Relaxed structures: amorphous Si81B12Al7 oxynitride with 23% N

A learned potential made each cell by melting and quenching, and DFT then relaxed it at 0 K.

A cell of the glass, with its volume free (Al3B4N15O50Si31), relaxed in r2SCAN+rVV10:
103
Lattice="11.2286 0 0 0 11.2286 0 0 0 11.2286" pbc="T T T"
O 3.699 8.522 0.082
O 4.444 5.177 0.55
N 6.436 9.724 0.505
O 1.856 1.007 0.682
O 8.116 8.076 0.748
B 10.402 3.204 0.943
Si 3.342 4.032 0.859
O 8.844 10.926 0.896
Al 10.898 6.242 0.979
N 4.177 11.086 1.035
N 10.946 8.163 1.13
O 4.011 2.58 1.154
Si 10.325 0.251 1.281
O 10.308 1.864 1.271
Si 3.546 9.512 1.389
Si 7.901 9.627 1.364
Si 3.252 1.195 1.503
N 10.545 4.375 1.743
O 1.973 9.59 1.82
O 2.488 4.472 2.147
Si 0.511 9.091 2.365
O 4.41 8.958 2.632
N 10.758 10.529 2.667
O 8.109 9.67 2.96
O 2.843 1.174 3.06
O 0.48 2.47 3.427
Si 10.831 3.869 3.436
O 0.754 7.989 3.549
Si 9.262 10.631 3.645
O 8.839 0.943 3.681
Si 2.297 4.737 3.728
O 0.687 5.013 3.907
B 4.219 8.579 3.914
Si 1.881 1.956 4.088
N 3.063 6.203 4.084
O 2.652 3.35 4.536
N 9.517 3.734 4.498
Si 1.978 7.483 4.519
O 5.179 7.818 4.524
O 2.998 8.762 4.573
Al 8.331 2.164 4.819
O 6.778 2.94 4.761
O 5.434 5.189 4.76
Si 4.484 6.431 5.033
O 9.442 9.994 5.087
O 1.516 0.796 5.182
Si 6.398 4.218 5.622
O 9.957 6.454 5.597
Si 9.295 4.95 5.685
O 1.382 6.773 5.844
O 7.724 5.09 6.027
B 0.706 1.02 6.264
O 0.107 8.744 6.293
O 8.146 1.274 6.377
Si 11.167 7.14 6.449
Si 10.277 9.929 6.44
O 4.031 6.643 6.578
O 11.041 0.096 6.733
N 0.844 2.32 6.881
O 5.605 3.912 6.996
O 10.046 4.38 7.014
O 6.304 10.65 7.366
Si 7.357 0.699 7.639
O 9.288 9.334 7.567
Si 10.9 3.24 7.668
O 11.144 6.681 7.994
Si 3.87 7.02 8.138
O 3.455 3.135 8.153
Si 1.96 2.528 8.259
Si 4.817 4.046 8.377
O 6.578 1.829 8.513
N 4.412 8.631 8.544
O 0.91 3.925 8.603
Si 5.72 9.709 8.589
O 9.829 2.505 8.656
O 8.332 0.074 8.821
N 4.529 5.664 8.915
Si 8.525 9.698 8.928
N 2.417 7.383 9.014
N 7.08 8.836 9.227
N 1.561 1.355 9.281
Si 0.779 7.061 9.317
O 0.397 8.589 9.71
O 5.125 10.774 9.688
Si 3.156 8.787 9.759
B 9.467 2.835 9.901
N 5.775 3.828 9.854
Si 6.693 2.41 10.025
O 2.349 10.17 10.021
O 9.368 9.325 10.227
Al 0.801 4.319 10.31
O 8.25 2.777 10.447
Si 5.311 5.427 10.425
Si 1.585 0.294 10.467
N 0.307 6.008 10.566
O 10.506 3.365 10.741
O 6.227 6.737 10.782
O 2.314 3.857 10.884
Si 6.879 8.228 10.86
Si 10.773 9.103 10.929
O 6.265 1.318 11.162
O 0.033 10.772 11.193
Si 5.54 11.091 11.225

A cell of the glass, with its volume free (Al2B5N15O50Si31), relaxed in r2SCAN+rVV10:
103
Lattice="11.3622 0 0 0 11.3622 0 0 0 11.3622" pbc="T T T"
O 9.812 8.845 0.044
Si 5.208 1.208 0.12
Si 0.985 3.2 0.095
B 2.066 5.482 0.359
O 7.651 4.153 0.46
Si 10.859 5.806 0.526
O 2.247 9.61 0.53
Si 9.746 10.392 0.529
N 3.777 1.654 0.601
B 6.381 7.294 0.577
O 5.293 8.293 0.733
N 11.078 4.105 0.843
O 11.14 10.84 1.24
O 2.818 5.711 1.446
Si 5.515 9.853 1.36
N 6.217 6.264 1.536
O 1.586 2.87 1.694
Si 7.009 4.782 1.809
O 8.654 10.388 1.751
Si 2.883 1.791 1.971
O 10.509 6.385 1.986
Si 2.537 10.247 1.993
O 4.146 10.316 2.098
N 1.912 0.444 2.309
Si 0.06 3.439 2.418
O 6.062 3.593 2.423
Si 0.206 0.402 2.511
Al 5.551 7.631 2.603
O 8.515 7.774 2.689
N 6.459 9.32 2.698
N 10.758 1.946 2.812
O 8.274 5.099 2.785
Si 8.147 9.342 2.939
Si 2.846 6.294 3.002
Si 9.258 6.376 2.998
O 1.806 9.413 3.144
O 3.782 2.347 3.189
O 1.444 7.097 3.208
O 4.051 7.318 3.275
Si 5.295 2.754 3.588
B 1.106 8.347 3.61
O 0.235 4.342 3.672
O 6.068 1.357 4.026
O 2.848 5.09 4.028
N 10.907 11.214 3.952
Si 10.155 1.353 4.337
O 8.88 9.664 4.391
O 8.545 1.4 4.494
O 9.722 6.282 4.521
N 0.018 8.493 4.543
O 5.322 3.661 4.905
Al 1.404 4.737 4.935
Si 10.466 9.905 4.886
Si 7.137 1.151 5.255
Si 10.893 7.041 5.336
O 10.697 1.771 5.821
O 0.683 6.069 5.807
O 1.738 3.402 5.932
O 7.175 11.164 6.248
Si 5.33 3.146 6.439
O 10.794 10.554 6.409
O 10.024 7.706 6.567
N 6.666 2.095 6.665
O 3.998 2.265 6.764
Si 0.006 0.693 6.857
O 1.622 0.977 6.913
Si 2.393 2.439 6.985
O 5.44 4.535 7.23
Si 6.851 0.667 7.64
Si 10.023 7.631 8.133
O 10.898 1.007 8.388
O 2.267 3.107 8.487
O 5.568 0.23 8.571
O 8.058 0.551 8.725
O 0.011 7.007 8.687
Si 5.687 4.959 8.762
O 2.345 5.821 8.891
N 5.78 6.583 8.941
B 5.922 7.833 9.045
N 8.772 8.067 9.002
O 5.923 9.123 9.194
O 7.024 4.176 9.277
Si 2.829 4.329 9.378
O 4.43 4.309 9.565
Si 1.337 6.879 9.606
O 2.03 8.335 9.603
O 3.596 10.364 9.718
Si 5.196 10.474 9.688
B 8.765 0.986 9.806
Si 11.265 0.581 9.914
O 0.975 10.739 9.878
O 8.707 2.314 10.191
Si 2.198 9.773 10.294
Si 7.437 3.257 10.518
N 9.712 0.133 10.556
Si 8.931 7.71 10.614
O 0.589 1.852 10.7
O 6.248 2.179 10.818
N 2.184 4.214 10.933
O 9.637 6.255 10.919
N 0.988 6.371 11.216
O 7.417 7.696 11.206
N 5.722 10.926 11.324

A cell of the glass, with its volume free (Al3B4N15O50Si31), relaxed in r2SCAN+rVV10:
103
Lattice="11.0387 0 0 0 11.0387 0 0 0 11.0387" pbc="T T T"
O 6.678 6.912 0.26
Si 3.254 0.853 0.838
O 1.97 7.268 0.772
O 9.906 7.343 0.883
N 0.081 2.95 1.186
O 6.922 1.465 1.292
O 2.502 2.194 1.271
O 8.324 5.066 1.409
O 4.27 7.486 1.596
B 1.456 2.949 1.729
Si 5.868 7.361 1.657
Al 9.794 3.986 1.935
O 3.847 11.011 2.042
Si 2.758 7.508 2.192
Si 10.127 6.919 2.425
O 6.481 8.601 2.438
O 6.133 5.987 2.514
O 9.028 0.564 2.597
Si 7.676 1.447 2.691
N 10.688 5.344 2.717
O 1.814 3.75 2.757
Si 7.668 5.851 2.921
O 8.626 7.136 3.005
O 0.171 7.904 2.988
O 8.447 2.961 3.083
N 2.504 8.98 3.136
O 2.297 6.266 3.17
Si 1.193 5.077 3.434
Si 3.598 10.306 3.519
O 0.037 10.296 3.566
Si 10.097 0.479 3.828
O 6.567 1.155 3.81
Si 0.944 8.987 3.836
O 0.168 1.661 4.062
Al 6.366 8.831 4.204
O 4.944 9.863 4.251
N 7.714 5.149 4.438
N 2.851 0.5 4.511
Si 8.208 3.6 4.663
O 1.008 4.621 4.998
O 7.781 9.461 5.037
Si 1.35 1.175 5.09
O 6.24 7.322 5.065
O 9.172 0.601 5.155
B 3.378 1.699 5.223
Si 6.175 1.567 5.37
O 10.603 6.708 5.397
O 0.939 8.787 5.433
O 9.524 3.351 5.53
N 4.625 2.237 5.639
O 2.251 2.414 5.642
O 7.116 2.863 5.552
O 5.343 4.955 5.732
Si 6.661 5.929 5.677
Si 8.165 10.635 6.016
Si 0.306 5.481 6.164
N 0.774 0.249 6.409
O 6.795 0.447 6.364
Si 4.572 3.791 6.571
Si 0.268 7.769 6.55
N 1.392 6.502 7.019
O 3.177 4.475 7.101
O 3.125 9.389 7.081
Si 9.576 3.453 7.159
N 7.459 5.817 7.234
Si 1.809 10.271 7.35
N 10.189 4.978 7.407
N 9.197 10.507 7.413
Si 10.511 0.588 7.495
N 9.756 7.742 7.477
O 10.421 2.174 7.586
O 4.031 6.966 7.632
Si 2.786 5.903 7.782
O 0.605 9.132 7.815
O 5.421 3.509 7.904
Si 9.014 6.256 7.895
O 8.216 3.227 8.11
Si 3.899 8.476 8.233
Al 6.743 4.496 8.277
Si 9.935 9.212 8.286
O 2.328 0.304 8.504
N 5.362 9.104 8.705
O 10.94 0.111 9.06
O 2.569 5.8 9.435
O 2.843 8.377 9.513
Si 1.319 0.687 9.712
N 8.882 6.335 9.703
B 5.859 9.713 9.709
O 7.097 1.634 9.83
Si 8.049 2.94 9.777
O 0.44 7.181 9.814
O 9.62 8.999 9.861
O 0.81 2.2 10.022
N 7.134 4.33 10.106
Si 2.008 7.146 10.192
Si 9.997 7.473 10.346
O 9.492 2.77 10.481
O 6.364 10.378 10.719
Si 7.721 5.719 10.848
B 10.853 2.607 10.881
O 2.084 0.073 11.01
Si 6.18 0.961 10.979
O 4.591 1.251 10.985

A cell of the glass, with its volume free (Al3B5N14O49Si29), relaxed in r2SCAN+rVV10:
100
Lattice="11.0286 0 0 0 11.0286 0 0 0 11.0286" pbc="T T T"
Al 0.285 7.653 0.085
O 7.673 5.586 0.172
O 9.429 1.33 0.298
Si 4.299 10.621 0.273
N 10.404 3.889 0.547
Si 8.379 6.997 0.643
O 7.293 8.199 0.716
Si 6.807 4.37 0.812
O 5.55 9.745 0.786
B 5.967 8.45 0.868
Si 9.342 2.708 1.117
O 5.08 7.43 1.087
O 3.3 0.12 1.404
O 7.859 3.23 1.448
Al 1.691 6.044 1.503
O 3.169 2.508 1.618
B 0.177 3.74 1.721
N 3.411 5.41 1.739
O 0.972 7.591 1.67
O 6.007 5.077 2.06
Si 4.805 6.223 2.141
O 9.035 6.769 2.123
B 3.095 1.234 2.162
N 1.215 4.397 2.279
O 10.534 2.588 2.423
Si 2.864 3.94 2.397
N 2.765 0.978 3.529
O 4.647 6.984 3.604
Si 8.881 7.303 3.649
O 2.918 9.117 3.554
O 7.482 8.106 3.693
O 5.396 9.555 3.822
O 3.298 3.622 3.929
O 10.067 8.316 4.04
O 7.783 10.741 4.111
Si 10.701 2.631 4.163
Si 4.247 8.443 4.187
O 0.666 10.257 4.207
Si 2.27 10.491 4.156
O 9.567 1.534 4.437
O 10.107 4.099 4.379
Si 6.885 9.417 4.397
Si 2.856 2.258 4.72
N 8.86 6.067 4.803
B 10.075 5.298 5.018
N 1.087 2.361 5.057
Si 10.877 9.19 5.128
Si 8.823 0.344 5.182
O 2.68 10.608 5.727
O 4.097 8.458 5.827
O 0.048 5.698 5.852
N 3.901 2.029 5.981
Al 7.65 5.534 5.969
O 0.841 8.191 5.982
O 6.831 9.19 5.99
N 9.77 10.166 6.044
O 6.226 6.338 6.393
O 8.135 0.852 6.587
Si 0.824 2.582 6.735
Si 3.586 9.74 6.72
Si 0.519 6.87 6.903
O 10.396 3.195 7.056
O 2.005 3.613 7.106
O 8.102 4.307 7.062
Si 4.757 1.442 7.174
N 4.976 10.727 7.323
O 0.868 1.183 7.545
Si 6.299 9.582 7.472
Si 8.95 10.702 7.481
O 1.661 6.11 7.819
O 10.366 7.466 7.846
Si 6.335 6.764 7.949
O 2.651 9.273 7.928
Si 9.297 3.87 8.036
O 5.687 8.242 8.198
O 7.711 9.929 8.213
O 7.915 6.924 8.306
N 5.359 2.468 8.418
Si 2.106 4.61 8.354
B 0.344 0.5 8.6
N 9.889 0.307 8.766
O 5.796 5.529 8.825
O 3.554 4.524 9.046
N 9.878 5.153 9.015
Si 9.386 6.801 8.972
Si 5.113 4.103 9.147
O 8.924 2.797 9.194
O 1.105 3.863 9.423
Si 2.109 9.597 9.42
O 1.237 10.986 9.46
Si 8.905 1.285 9.772
O 7.314 1.01 9.889
O 1.148 8.458 9.898
Si 5.953 1.895 9.959
Si 11.015 4.723 10.219
O 3.45 9.733 10.29
N 9.564 7.417 10.544
O 4.872 0.918 10.596
N 5.915 3.524 10.608
O 0.888 5.92 10.855

A cell of the glass, with its volume free (Al2B5N15O48Si30), relaxed in r2SCAN+rVV10:
100
Lattice="10.892 0 0 0 10.892 0 0 0 10.892" pbc="T T T"
N 1.748 4.449 0.338
O 4.886 8.782 0.297
O 3.823 6.532 0.424
O 7.526 9.253 0.419
Si 5.275 7.248 0.534
N 0.274 10.141 0.465
Si 9.918 0.476 0.62
O 10.477 1.946 0.83
Si 1.89 9.926 1.035
Si 2.962 5.349 1.152
Al 0.751 3.147 1.268
N 4.38 4.227 1.298
O 2.096 8.417 1.63
O 8.86 0.097 1.8
Si 7.502 10.114 1.814
O 6.15 0.105 1.857
O 6.061 7.051 1.957
B 5.594 1.26 2.244
O 2.311 10.866 2.297
B 2.867 1.201 2.42
N 4.194 1.588 2.503
O 6.277 2.478 2.461
N 2.179 6.136 2.54
O 1.891 2.267 2.59
Si 4.799 3.227 2.6
O 0.159 4.155 2.562
B 2.113 7.589 2.702
N 7.473 9.101 3.206
Si 6.908 7.469 3.276
Si 0.992 5.217 3.434
O 8.241 6.61 3.618
O 4.46 3.933 4.01
O 1.999 8.146 4.009
Si 1.443 2.573 4.214
O 10.832 6.13 4.224
O 8.92 0.157 4.278
O 9.896 8.487 4.316
O 0.087 1.788 4.392
O 4.224 9.488 4.45
Si 8.635 9.494 4.42
N 1.773 4.221 4.575
Si 9.512 6.918 4.614
O 5.879 7.411 4.578
Si 2.748 9.083 5.058
Si 9.776 1.126 5.217
Si 3.316 3.76 5.162
N 2.725 2.11 5.256
N 7.037 4.879 5.409
Si 5.107 8.517 5.415
O 8.752 2.335 5.509
Si 8.016 3.673 6.016
O 8.195 9.209 5.965
N 2.163 10.344 6.008
O 4.778 0.908 6.246
O 9.164 6.687 6.183
O 3.681 7.996 6.23
O 10.435 0.114 6.322
Si 3.122 0.904 6.371
N 4.075 4.458 6.519
Si 5.815 4.648 6.5
O 5.81 9.179 6.665
O 6.561 2.989 6.767
O 7.234 0.502 6.997
O 0.761 8.374 6.995
Si 0.715 10.062 7.009
Si 5.984 1.494 7.131
O 9.145 4.216 7.075
Si 7.237 9.782 7.099
Si 9.33 5.771 7.515
B 3.504 7.762 7.715
O 2.85 1.155 7.923
O 5.853 5.544 7.89
Si 3.215 4.904 7.993
N 2.7 6.585 7.955
O 10.806 6.09 8.089
Si 1.07 7.199 8.166
O 1.776 4.111 8.265
O 5.595 1.917 8.61
O 3.953 8.673 8.592
O 7.448 9.39 8.626
N 0.656 10.459 8.635
O 8.26 5.982 8.738
Al 1.974 0.627 9.333
Si 6.763 5.649 9.252
N 3.851 4.173 9.446
O 1.103 7.957 9.606
O 5.224 10.787 9.647
B 5.275 1.25 9.732
O 9.603 8.67 9.688
Si 2.213 3.65 9.807
Si 0.206 9.316 9.816
Si 8.332 9.627 9.95
Si 4.18 9.592 10
O 8.958 0.239 10.161
O 1.803 2.135 10.197
O 6.481 4.307 10.151
O 6.23 6.85 10.18
N 2.774 10.301 10.526
Si 5.007 3.734 10.615
O 5.072 2.072 10.801

A cell of the glass, with its volume free (Al3B4N15O50Si31), relaxed in r2SCAN+rVV10:
103
Lattice="10.9286 0 0 0 10.9286 0 0 0 10.9286" pbc="T T T"
Si 8.454 1.144 0.234
Si 5.528 2.299 0.227
Si 0.74 9.582 0.205
Si 6.133 7.816 0.275
O 5.566 9.37 0.323
O 10.034 9.403 0.512
O 2.015 1.97 0.62
Al 8.933 6.53 0.6
O 6.576 1.053 0.677
Si 6.792 10.316 0.748
B 7.609 4.371 0.949
N 6.596 3.502 1.271
N 2.471 4.514 1.496
O 1.598 9.166 1.498
N 4.472 2.368 1.593
Si 2.847 2.816 1.712
O 5.801 7.114 1.734
N 9.052 0.948 1.826
O 8.544 5.009 1.787
O 9.346 7.44 2.097
O 7.466 9.735 2.094
Al 9.22 9.966 2.177
O 3.206 7.218 2.479
Si 5.75 2.864 2.617
O 0.023 4.25 2.558
Si 1.368 5.177 2.669
N 0.708 6.795 2.742
Si 1.82 8.086 2.712
Si 4.756 7.414 2.934
B 10.173 6.889 2.998
Si 9.467 4.522 3.135
Si 8.355 1.634 3.226
O 2.287 2.552 3.172
O 6.714 1.78 3.345
O 10.408 9.53 3.376
O 4.756 8.936 3.454
O 5.062 3.874 3.65
O 3.536 0.32 3.693
O 8.831 3.159 3.663
N 9.558 5.968 4.045
O 2.098 4.972 4.127
O 5.076 6.418 4.215
N 2.002 9.065 4.152
O 0.995 0.671 4.251
Si 2.457 1.414 4.292
Si 3.626 9.76 4.287
O 8.776 0.582 4.392
Si 0.578 10.059 4.422
Si 5.156 4.928 4.812
B 2.527 5.469 5.265
N 2.934 1.936 5.749
Si 9.462 6.153 5.749
O 6.363 4.483 5.753
O 3.748 4.748 5.768
O 4.189 9.773 5.793
Si 9.269 0.411 5.912
O 2.069 6.516 5.944
O 10.658 10.241 5.912
O 10 4.655 6.241
O 10.089 7.576 6.179
O 9.462 1.93 6.439
O 7.975 6.273 6.495
Si 3.246 3.229 6.607
O 8.42 10.3 6.779
Si 7.086 5.072 7.104
Al 9.603 9.007 7.056
Si 9.578 3.38 7.174
Si 3.942 9.47 7.337
O 1.982 3.949 7.358
O 2.492 8.695 7.431
Si 2.175 7.103 7.461
O 5.084 8.377 7.846
N 4.352 2.888 7.876
N 8.085 3.915 7.901
O 3.96 10.864 8.145
N 5.799 5.457 8.176
O 3.438 6.408 8.198
O 10.665 3.126 8.318
O 0.865 6.676 8.29
Si 4.931 6.921 8.571
Si 3.742 1.443 8.72
Si 1.292 3.239 8.657
O 9.507 8.808 8.783
Si 4.985 4.092 8.903
N 2.076 1.765 9.093
Si 7.891 3.564 9.56
O 6.19 3.226 9.72
O 1.389 4.226 9.925
Si 0.778 6.987 9.894
O 1.02 8.591 9.926
O 4.56 1.462 10.112
O 4.002 4.503 10.143
N 8.783 2.404 10.229
O 5.153 7.084 10.151
Si 8.794 9.073 10.187
B 1.695 1.281 10.441
N 8.009 10.537 10.462
O 0.974 0.135 10.596
O 7.871 4.915 10.586
O 10.378 6.452 10.577
O 2.146 6.507 10.663
Si 2.547 4.957 10.79
N 7.788 7.791 10.769
